Relaxed structures from a DFT study of an N vacancy near the interface of Si3N4 on Si(001)

They can include metastable forms and reference structures, such as a clean host or a free molecule. Learned potentials proposed many of the starting structures, and made any amorphous part.

A periodic cell (H18N72Si163), relaxed in r2SCAN:
253
Lattice="11.5491 0 0 0 11.5491 0 0.5542 0.4135 28.1478" pbc="T T T"
N 6.816 3.508 0.013
N 11.363 5.007 0.05
Si 6.529 8.931 0.033
N 6.53 10.62 0.117
H 0.055 5.979 0.205
N 3.998 3.926 0.444
N 4.132 0.223 0.564
Si 9.686 0.443 0.78
Si 9.899 4.534 0.959
Si 9.689 8.444 0.964
Si 2.439 3.455 1.121
Si 5.601 3.789 1.198
Si 2.525 11.519 1.23
Si 2.793 7.725 1.321
Si 5.622 11.407 1.401
Si 5.186 7.827 1.543
Si 9.952 2.357 2.202
Si 2.103 5.663 2.33
Si 9.754 6.37 2.359
Si 5.864 5.8 2.494
Si 9.614 10.195 2.468
Si 5.972 1.914 2.564
Si 2.149 9.64 2.571
Si 2.247 1.809 2.693
Si 5.701 9.675 2.921
Si 8.022 2.167 3.707
Si 0.171 6.061 3.692
Si 0.187 2.155 3.78
Si 7.859 6.049 3.755
Si 0.086 9.89 3.759
Si 3.949 5.776 3.875
Si 7.813 9.854 3.942
Si 4.13 1.939 4.042
Si 3.828 9.742 4.214
Si 0.184 4.118 5.104
Si 7.928 4.084 5.103
Si 0.167 7.933 5.135
Si 0.163 0.234 5.186
Si 7.892 0.28 5.21
Si 7.853 7.892 5.224
Si 4.045 3.936 5.292
Si 3.947 7.707 5.308
Si 4.002 0.133 5.482
Si 6.024 4.047 6.546
Si 9.83 4.074 6.505
Si 9.81 7.873 6.542
Si 9.809 0.198 6.589
Si 2.07 4.049 6.561
Si 2.027 7.859 6.611
Si 5.935 7.857 6.583
Si 2.015 0.221 6.682
Si 6.015 0.207 6.668
Si 9.824 2.17 7.906
Si 5.987 5.953 7.939
Si 9.826 5.965 7.926
Si 9.817 9.789 7.937
Si 2.056 2.173 7.984
Si 5.991 2.167 7.968
Si 2.079 5.949 7.966
Si 2.082 9.788 7.967
Si 5.988 9.78 7.955
Si 4.033 2.183 9.293
Si 7.924 2.177 9.305
Si 11.701 2.178 9.34
Si 4.051 5.986 9.287
Si 7.902 5.973 9.299
Si 11.727 5.955 9.329
Si 4.043 9.809 9.291
Si 7.9 9.771 9.326
Si 11.73 9.773 9.338
Si 4.053 0.215 10.593
Si 7.919 0.215 10.594
Si 11.74 0.205 10.614
Si 4.059 4.099 10.684
Si 7.903 4.094 10.703
Si 11.741 4.088 10.737
Si 7.899 7.85 10.719
Si 11.751 7.848 10.731
Si 4.066 7.892 10.689
Si 2.133 0.245 11.941
Si 5.99 0.251 11.928
Si 9.827 11.714 11.959
Si 2.16 4.133 12.067
Si 5.972 4.096 12.078
Si 9.814 4.109 12.078
Si 9.818 7.824 12.088
Si 2.16 7.875 12.083
Si 5.972 7.882 12.105
Si 9.838 2.104 13.261
Si 2.212 2.162 13.312
Si 9.827 9.798 13.338
Si 2.121 9.888 13.301
Si 6.065 9.921 13.309
Si 5.964 2.122 13.361
Si 2.187 5.991 13.565
Si 5.924 5.965 13.554
Si 9.824 5.963 13.57
Si 11.794 2.151 14.529
Si 4.1 10.035 14.539
Si 7.944 2.005 14.613
Si 7.959 9.838 14.749
Si 11.747 9.825 14.671
Si 4.067 2.205 14.79
Si 7.847 5.923 14.92
Si 11.801 6.011 14.928
Si 4.06 5.969 15.093
Si 11.779 0.273 15.878
Si 4.147 8.255 15.965
Si 4.113 0.264 16.099
Si 7.865 3.81 16.051
Si 11.775 3.921 16.054
Si 8.095 11.762 16.142
Si 7.828 7.941 16.174
Si 11.844 8.03 16.215
Si 4.026 3.85 16.542
Si 9.829 3.346 17.2
H 9.733 9.889 17.29
Si 2.063 11.785 17.311
Si 10.091 0.955 17.367
Si 9.786 8.386 17.367
Si 2.341 8.678 17.353
Si 6.117 11.702 17.39
Si 5.927 8.55 17.468
Si 6.177 3.239 17.631
Si 1.854 3.367 17.689
N 6.07 10.145 18.204
N 1.946 10.248 18.2
N 1.714 1.681 18.333
N 6.263 1.569 18.435
N 2.797 7.402 18.476
N 5.668 7.367 18.713
N 9.751 4.108 18.814
N 6.631 4.339 18.946
H 6.433 6.715 18.854
H 11.648 7.268 18.87
N 10.656 0.64 19.023
N 1.316 4.462 18.994
H 6.764 10.092 18.961
N 4.004 5.09 19.427
Si 4.197 6.817 19.371
Si 1.415 7.368 19.516
Si 0.655 1.307 19.694
Si 8.204 4.05 19.667
Si 11.262 4.201 19.728
Si 9.734 8.67 19.701
Si 1.196 10.128 19.799
N 11.081 9.731 19.936
Si 6.389 1.663 20.195
Si 5.349 4.273 20.177
N 8.644 10.02 20.214
Si 10.026 11.078 20.193
Si 2.453 4.916 20.254
N 11.746 2.71 20.488
N 1.846 8.774 20.468
N 7.795 2.583 20.582
N 5.071 2.675 20.673
N 1.418 11.589 20.724
N 1.743 6.365 20.805
H 3.928 10.217 20.832
N 9.15 7.66 21.011
N 8.376 4.973 21.115
N 4.189 7.141 21.17
N 10.94 4.966 21.266
H 5.93 8.477 21.26
N 5.956 0.529 21.482
Si 2.63 7.734 21.512
H 10.064 11.811 21.463
H 6.518 5.71 21.628
N 5.76 5.039 21.672
Si 9.573 6.071 21.704
Si 8.211 9.101 21.655
N 3.05 4.359 21.789
N 6.49 9.152 21.783
N 3.896 10.413 21.834
Si 11.166 3.322 21.959
Si 8.266 3.501 21.99
Si 4.848 1.765 22.126
Si 4.272 5.667 22.199
Si 2.549 11.495 22.16
N 3.13 1.562 22.313
Si 5.611 10.554 22.278
N 9.718 2.658 22.393
H 11.512 8.746 22.447
Si 2.466 3.082 22.797
H 10.988 11.435 22.842
N 11.257 7.936 23.004
N 0.777 2.957 23.129
N 2.384 8.074 23.086
N 8.886 9.462 23.258
N 9.289 6.344 23.44
N 7.955 3.748 23.709
N 2.024 10.833 23.749
N 5.391 2.008 23.791
Si 9.785 8.027 23.834
N 10.835 11.446 23.846
N 8.17 0.888 23.871
Si 9.058 2.354 23.921
N 4.187 5.923 23.897
Si 1.07 7.412 23.881
N 1.331 5.769 24.033
N 5.972 10.81 23.991
Si 9.168 11.021 24.187
N 3.026 3.502 24.344
H 4.367 7.897 24.264
Si 2.617 9.249 24.282
Si 6.532 0.855 24.435
H 0.552 5.245 24.415
Si 8.362 5.262 24.48
Si 2.784 5.182 24.713
N 4.244 8.814 24.685
Si 11.958 2.715 24.782
Si 0.756 11.513 24.773
N 7.019 6.255 24.873
Si 4.415 2.769 25.041
Si 5.464 5.609 24.999
N 10.257 2.465 25.061
N 1.358 8.414 25.281
Si 5.507 9.75 25.28
N 1.258 1.464 25.51
N 10.073 8.363 25.554
N 5.19 4.109 25.766
N 11.926 4.063 25.839
N 8.774 10.799 25.867
N 9.084 4.825 26.012
N 6.538 0.985 26.18
Si 10.298 3.681 26.234
N 11.892 10.681 26.153
N 3.884 1.705 26.293
N 6.948 8.808 26.274
Si 11.638 9.006 26.253
Si 6.74 7.043 26.427
Si 8.79 9.185 26.354
N 2.776 5.323 26.453
N 5.16 6.493 26.545
N 4.717 10.556 26.53
Si 2.266 1.697 26.921
Si 5 0.618 26.991
Si 4.401 5.042 27.045
H 3.997 10.02 26.995
Si 7.969 11.915 27.023
Si 1.379 4.554 27.114
H 10.309 3.238 27.627
Si 8.552 5.048 27.671
N 7.765 6.551 27.669
Si 11.978 11.049 27.826
N 9.006 1.315 27.882
N 2.019 3.17 27.911
H 2.968 8.328 28.038
N 11.577 9.216 28.024
N 2.01 11.873 27.992
H 7.705 2.952 28.108
H 8.345 7.282 28.071
N 8.81 8.969 28.064

A periodic cell (H36N143Si326, charge +1), relaxed in HSE06:
505
Lattice="11.5491 11.5491 0 -11.5491 11.5491 0 0.5542 0.4135 28.1478" pbc="T T T"
Si -4.994 8.928 0.039
N -4.713 15.067 0.031
N 6.843 15.059 0.03
N -0.171 4.995 0.075
Si 6.553 8.926 0.06
N -5.001 10.615 0.128
N 6.545 10.612 0.148
N -0.162 16.543 0.101
H 0.043 5.976 0.201
H 0.091 17.506 0.28
N -7.536 15.483 0.47
N 4.032 15.488 0.47
N -7.4 11.768 0.576
N 4.146 11.754 0.591
Si -1.84 11.984 0.808
Si 9.69 12.002 0.822
Si -1.639 4.528 0.972
Si -1.839 8.448 0.968
Si -1.634 16.081 1
Si -1.825 20.006 0.996
Si 2.453 3.463 1.143
Si -9.006 11.523 1.242
Si 2.481 15.007 1.158
Si -5.932 15.34 1.216
Si 5.634 15.34 1.22
Si 2.542 11.503 1.262
Si 2.814 7.72 1.361
Si -5.912 11.4 1.412
Si 5.634 11.398 1.431
Si 2.82 19.27 1.357
Si -6.336 7.823 1.565
Si 5.206 7.822 1.579
Si -1.588 2.361 2.229
Si -1.584 13.897 2.228
Si 2.116 5.657 2.353
Si -1.78 6.368 2.368
Si 2.128 17.207 2.359
Si -1.769 17.924 2.388
Si -5.66 5.797 2.516
Si -1.917 10.188 2.486
Si 9.63 10.202 2.501
Si -5.667 17.343 2.519
Si -9.383 9.642 2.588
Si 2.166 9.629 2.608
Si -5.563 13.457 2.576
Si 5.987 13.457 2.584
Si 2.27 13.349 2.717
Si -9.286 13.357 2.708
Si -5.831 9.673 2.938
Si 5.716 9.67 2.953
Si 0.18 6.053 3.705
Si -3.517 13.705 3.726
Si 8.032 13.708 3.731
Si 0.192 17.601 3.716
Si 0.202 2.149 3.796
Si -3.671 6.045 3.774
Si 0.098 9.881 3.779
Si 0.205 13.696 3.798
Si -3.672 17.596 3.777
Si 0.106 21.436 3.779
Si 3.963 5.766 3.893
Si 3.972 17.316 3.894
Si -3.722 9.847 3.958
Si 7.826 9.849 3.969
Si -7.404 13.48 4.058
Si 4.148 13.476 4.068
Si -7.706 9.737 4.229
Si 3.843 9.732 4.244
Si -3.614 4.077 5.12
Si 0.191 4.111 5.117
Si 0.171 7.924 5.148
Si -3.609 15.626 5.118
Si 0.191 15.656 5.121
Si 0.174 0.229 5.204
Si -3.688 7.884 5.242
Si 7.863 7.885 5.247
Si -3.648 11.819 5.229
Si 0.172 11.773 5.203
Si 7.901 11.822 5.235
Si 0.18 19.477 5.15
Si 3.958 7.694 5.327
Si -7.494 15.475 5.307
Si 4.053 15.474 5.31
Si 3.958 19.249 5.319
Si -7.537 11.675 5.499
Si 4.013 11.672 5.509
Si -1.713 4.061 6.517
Si -1.712 15.61 6.521
Si 2.075 4.04 6.57
Si -5.609 7.842 6.598
Si 2.03 7.85 6.619
Si 5.943 7.845 6.601
Si -1.733 7.861 6.556
Si -1.733 11.733 6.605
Si 9.819 11.733 6.606
Si -5.516 15.588 6.557
Si 2.073 15.582 6.573
Si 6.03 15.581 6.561
Si -1.727 19.412 6.556
Si 2.037 19.398 6.622
Si -5.526 11.742 6.685
Si 6.023 11.74 6.693
Si -9.524 11.762 6.697
Si 2.021 11.755 6.699
Si -1.724 2.156 7.917
Si -1.723 5.951 7.935
Si -1.723 13.704 7.922
Si -1.717 17.504 7.937
Si 2.059 2.167 7.995
Si -5.566 5.934 7.953
Si 2.074 5.941 7.969
Si -9.464 9.775 7.978
Si -5.561 9.761 7.971
Si -1.73 9.773 7.952
Si 2.084 9.771 7.983
Si 5.99 9.762 7.979
Si -5.55 13.707 7.975
Si 2.051 13.707 7.997
Si 5.99 13.702 7.984
Si -5.557 17.489 7.955
Si 2.075 17.482 7.97
Si -1.728 21.322 7.954
Si 0.151 2.163 9.347
Si 0.176 5.94 9.336
Si -3.648 5.954 9.304
Si 4.042 5.984 9.283
Si -3.649 9.749 9.339
Si 7.903 9.748 9.344
Si -7.509 9.785 9.303
Si 4.041 9.785 9.311
Si -7.508 13.731 9.292
Si -3.623 13.711 9.318
Si 4.025 13.709 9.301
Si 7.924 13.707 9.314
Si -3.639 17.51 9.308
Si 0.18 17.491 9.341
Si 4.038 17.498 9.29
Si 0.181 9.753 9.353
Si 0.149 13.707 9.357
Si 0.184 21.305 9.351
Si 0.185 0.19 10.621
Si -3.636 11.744 10.602
Si 0.181 11.731 10.631
Si 4.039 11.744 10.601
Si 7.911 11.745 10.603
Si -7.494 11.757 10.578
Si -3.652 4.075 10.706
Si 0.185 4.072 10.742
Si 4.05 4.106 10.676
Si -3.656 7.823 10.728
Si 0.198 7.826 10.744
Si 4.059 7.866 10.711
Si -3.635 15.633 10.71
Si 0.189 15.622 10.746
Si 4.034 15.614 10.698
Si -3.653 19.376 10.74
Si 0.197 19.38 10.747
Si 4.045 19.396 10.684
Si -9.409 11.79 11.922
Si -5.572 11.787 11.922
Si 5.975 11.777 11.926
Si -1.734 11.685 11.973
Si 9.819 11.691 11.965
Si 2.122 11.765 11.955
Si -1.743 4.09 12.082
Si 2.153 4.119 12.063
Si -5.604 7.828 12.087
Si -1.736 7.795 12.099
Si 2.149 7.848 12.106
Si 5.966 7.856 12.127
Si -1.728 15.638 12.094
Si 2.136 15.639 12.097
Si 5.957 15.611 12.064
Si -5.581 15.681 12.051
Si -1.734 19.349 12.109
Si 2.153 19.384 12.099
Si 2.205 2.15 13.306
Si 9.807 9.778 13.348
Si -9.411 9.881 13.262
Si -5.535 9.868 13.261
Si 2.099 9.864 13.319
Si 6.031 9.902 13.308
Si -1.707 13.628 13.269
Si 9.823 13.633 13.262
Si -5.614 13.712 13.293
Si -1.745 9.764 13.352
Si 5.942 13.647 13.353
Si 2.173 13.662 13.351
Si 5.909 17.458 13.548
Si -1.73 5.933 13.584
Si 2.182 5.955 13.58
Si 5.951 5.951 13.602
Si -1.719 17.486 13.598
Si 2.16 17.495 13.596
Si 0.232 2.131 14.521
Si -7.463 10.022 14.542
Si -3.656 13.607 14.529
Si 4.075 10.017 14.557
Si 7.919 13.528 14.601
Si 0.212 13.594 14.601
Si 0.225 21.346 14.608
Si -3.673 9.738 14.687
Si 0.177 9.785 14.689
Si 7.915 9.808 14.745
Si 4.053 13.733 14.787
Si -7.47 13.785 14.751
Si -3.721 5.859 14.915
Si 0.248 5.961 14.947
Si -3.661 17.469 14.992
Si 0.232 17.481 14.985
Si 4.062 5.941 15.106
Si 4.05 17.471 15.091
Si 11.797 11.782 15.832
Si -7.412 8.211 15.942
Si -3.654 11.743 15.902
Si 4.152 8.224 15.969
Si 0.143 11.723 15.993
Si -7.412 11.861 16.05
Si 0.214 3.863 16.082
Si 8.028 11.735 16.119
Si 4.076 11.812 16.107
Si -3.639 15.322 16.093
Si 0.2 15.349 16.128
Si 7.856 15.299 16.069
Si -3.792 7.863 16.166
Si 0.295 7.988 16.216
Si 0.302 19.577 16.163
Si 7.865 7.971 16.25
H 9.855 10.043 16.463
Si -7.516 15.375 16.557
Si 4.003 15.359 16.553
H -1.943 9.772 17.141
Si -1.729 3.254 17.239
Si -9.438 11.797 17.212
Si -1.673 20.303 17.227
Si -1.802 8.278 17.291
Si -1.817 12.208 17.254
Si 10.074 12.36 17.315
Si -1.723 14.687 17.303
Si 2.334 20.209 17.299
Si 2.359 8.649 17.367
Si -5.448 11.739 17.385
Si 6.074 11.706 17.416
Si 2.044 11.752 17.366
Si 5.921 8.547 17.489
Si -5.672 8.563 17.466
Si -5.342 14.793 17.644
Si 6.144 14.789 17.64
Si 1.852 3.3 17.707
Si 1.852 14.831 17.753
N -5.42 10.162 18.146
N -9.396 10.283 18.065
N 6.036 10.145 18.224
N 2.124 10.212 18.229
N 1.691 1.601 18.311
N 1.659 13.141 18.447
N 2.747 7.39 18.519
N -5.21 13.14 18.466
N 6.231 13.132 18.454
N 2.537 18.948 18.518
H 6.321 6.609 18.718
N -6.046 7.442 18.749
N 5.638 7.362 18.73
H -0.116 18.257 18.651
N -1.832 4.087 18.805
H -5.348 6.71 18.846
H 0.032 7.128 18.846
H -4.676 10.103 18.849
N -1.709 15.523 18.912
N -4.88 15.937 18.935
N 6.575 15.928 18.94
N 1.322 4.343 19.049
H 6.637 10.086 19.047
N 10.696 11.695 19.01
N 1.327 16.027 18.99
Si -1.618 11.048 19.327
Si 0.971 19.052 19.264
Si -1.223 21.312 19.344
N 4.009 5.09 19.423
Si 4.159 6.823 19.39
N -0.402 9.799 19.384
N 3.908 16.685 19.409
Si 4.019 18.44 19.384
Si 1.338 7.302 19.515
Si -1.708 8.621 19.605
Si 0.72 1.145 19.701
Si -3.387 4.098 19.661
Si -0.314 4.094 19.71
Si 1.252 10.091 19.749
H 10.003 12.021 19.696
Si -3.302 15.68 19.667
N 0.343 20.62 19.677
Si -0.171 15.632 19.773
Si 1.767 21.643 19.756
Si 0.792 12.779 19.98
N -2.783 9.979 20.078
N -0.878 12.296 20.169
Si -5.077 13.295 20.231
Si 6.359 13.273 20.203
Si -6.168 15.871 20.177
Si 5.282 15.871 20.163
Si 2.466 4.887 20.261
H -1.479 13.098 20.309
Si 2.37 16.564 20.268
N 0.04 2.518 20.404
N 2.927 20.727 20.433
N 1.628 8.689 20.521
N 9.216 9.842 20.537
N 7.763 14.194 20.57
N -3.697 14.275 20.629
N 0.505 14.28 20.63
N -10.003 11.536 20.726
N -6.409 14.285 20.705
N 5.027 14.271 20.69
N 1.709 6.306 20.803
N 1.608 11.459 20.777
N 1.359 18.295 20.821
H -5.375 8.911 20.875
H 3.996 10.216 20.888
N -2.218 7.69 20.991
N -3.169 5.015 21.11
N -3.087 16.689 21.073
N -0.604 4.852 21.248
N 4.133 7.158 21.17
H 6.059 8.593 21.23
N 3.972 18.512 21.175
H -7.716 9.955 21.301
N -0.264 16.393 21.357
Si 2.658 19.494 21.449
Si 2.551 7.692 21.517
N -5.473 12.173 21.519
N 5.977 12.153 21.506
H -5.136 17.473 21.535
Si -3.185 9.181 21.588
N -5.761 16.688 21.649
Si -0.276 18.077 21.568
Si -1.922 6.064 21.694
Si 8.329 9.073 21.692
N -4.917 9.275 21.71
N 6.615 9.328 21.658
N 5.697 16.59 21.68
H 6.417 17.302 21.658
Si -2.587 18.228 21.705
N 3.084 4.378 21.803
N 2.892 15.992 21.815
Si -0.4 3.209 21.922
N 3.991 10.4 21.89
Si -0.241 14.808 22.046
Si 8.282 15.073 21.978
Si -3.175 15.219 21.998
N -7.482 10.576 22.148
Si 4.267 5.694 22.203
Si 2.646 11.452 22.216
Si -8.889 11.557 22.235
Si -6.636 13.354 22.15
Si 4.871 13.352 22.16
Si 4.193 17.173 22.23
Si 5.692 10.617 22.283
Si -5.784 10.652 22.335
N 3.163 13.108 22.341
N -8.363 13.181 22.307
N 9.689 14.139 22.368
N -1.766 14.292 22.379
H 0.029 8.727 22.47
H 0.028 20.222 22.571
Si 2.493 3.112 22.807
H 10.979 11.426 22.838
H -0.534 11.526 22.824
Si 2.474 14.611 22.818
N -0.248 7.934 23.035
N -0.219 19.341 23.03
N 0.796 2.931 23.089
N 2.401 8.075 23.099
N 2.354 19.748 23.051
N -2.576 9.511 23.219
N 0.832 14.439 23.249
N -2.243 6.369 23.423
N 8.926 9.425 23.373
N -2.322 17.995 23.49
N 7.994 15.323 23.692
N -3.525 15.377 23.695
Si -1.734 8.052 23.821
N 2.082 10.835 23.797
N -9.532 10.922 23.782
N -0.672 11.51 23.831
N 10.835 11.455 23.842
N -6.128 13.56 23.831
N 5.423 13.56 23.827
N 4.2 5.923 23.907
Si 1.1 7.416 23.921
N 8.189 12.44 23.927
N -3.322 12.498 23.891
Si 9.066 13.909 23.919
Si -2.445 13.958 23.906
N 4.183 17.492 23.92
N -5.388 10.81 24.046
N 6.022 10.811 24.011
Si 1.221 19 24.016
Si -1.763 19.585 23.958
N 1.358 5.773 24.054
N 1.374 17.345 24.103
Si 9.184 11.025 24.233
Si -2.338 11.062 24.191
H 4.405 19.508 24.234
Si 2.701 20.929 24.24
H 4.409 7.907 24.258
Si 2.653 9.241 24.305
N 3.089 15.054 24.335
N 3.023 3.505 24.369
H 0.58 5.258 24.449
Si -3.162 5.286 24.473
Si -4.951 12.435 24.482
Si 6.556 12.403 24.477
Si -3.183 16.859 24.528
H 0.615 16.861 24.591
Si 2.804 5.186 24.74
N 4.281 8.812 24.7
N -7.258 8.86 24.686
Si 0.442 2.749 24.767
Si 0.792 11.523 24.784
Si 2.837 16.706 24.762
Si 0.739 23.109 24.797
N -4.515 6.264 24.879
Si 0.427 14.253 24.876
N -4.542 17.811 24.92
N -1.261 2.507 25.029
Si 5.455 5.624 25.032
Si 5.477 17.178 25.012
N -1.279 14.069 25.081
Si -7.127 14.32 25.065
Si 4.452 14.314 25.075
N 1.392 8.421 25.309
Si -5.968 9.769 25.292
Si 5.54 9.755 25.295
N 1.429 20.067 25.31
N 1.258 1.498 25.532
N -1.459 8.383 25.545
N 1.282 13.008 25.578
N -1.393 19.92 25.622
N 0.399 4.088 25.838
N -6.369 15.672 25.786
N 5.203 15.677 25.779
N -2.753 10.817 25.866
N 8.803 10.801 25.911
N 0.404 15.632 25.89
N -2.448 4.842 26.009
N -2.437 16.434 26.039
Si -1.23 3.702 26.223
N 0.347 10.692 26.154
N 6.556 12.529 26.216
N -4.975 12.574 26.219
N 0.326 22.283 26.182
N -4.571 8.813 26.285
N 6.981 8.81 26.305
Si 0.104 9.019 26.255
N -7.652 13.258 26.312
N 3.913 13.257 26.327
Si -1.241 15.275 26.262
Si 0.143 20.612 26.307
Si -4.783 7.049 26.437
Si -2.735 9.204 26.356
Si 8.824 9.191 26.397
N 2.786 5.334 26.476
Si 6.739 7.05 26.471
N -6.785 10.577 26.521
N 4.742 10.55 26.543
N 2.801 16.861 26.491
N 5.159 6.501 26.578
N 5.182 18.052 26.553
Si -9.269 13.262 26.939
H -7.505 10.034 26.975
H 4.028 10.005 27.006
Si -3.552 11.923 27.048
Si -6.519 12.181 27.007
Si 5.022 12.155 27.023
Si 2.302 13.238 26.973
Si 1.392 4.558 27.131
Si 4.404 5.046 27.075
Si 7.986 11.914 27.064
Si 4.436 16.598 27.073
Si 1.41 16.094 27.175
H -1.239 3.225 27.609
H -1.268 14.794 27.645
Si -2.978 5.05 27.674
N -3.765 6.554 27.681
Si -2.982 16.617 27.71
N -3.783 18.111 27.713
Si 0.443 11.05 27.834
N 2.039 3.18 27.927
N -2.514 12.859 27.911
N 9.015 12.867 27.919
Si 0.436 22.642 27.861
N 0.042 9.226 28.022
N -9.529 11.892 28.01
N 2.03 11.86 28.023
N 2.058 14.711 27.954
H -3.175 7.286 28.064
H 2.993 8.329 28.079
N -2.715 8.972 28.063
N 8.84 8.964 28.096
H -3.825 14.513 28.123
H 7.739 14.506 28.134
H -3.198 18.845 28.1
H 3 19.865 28.073
N 0.067 20.808 28.061
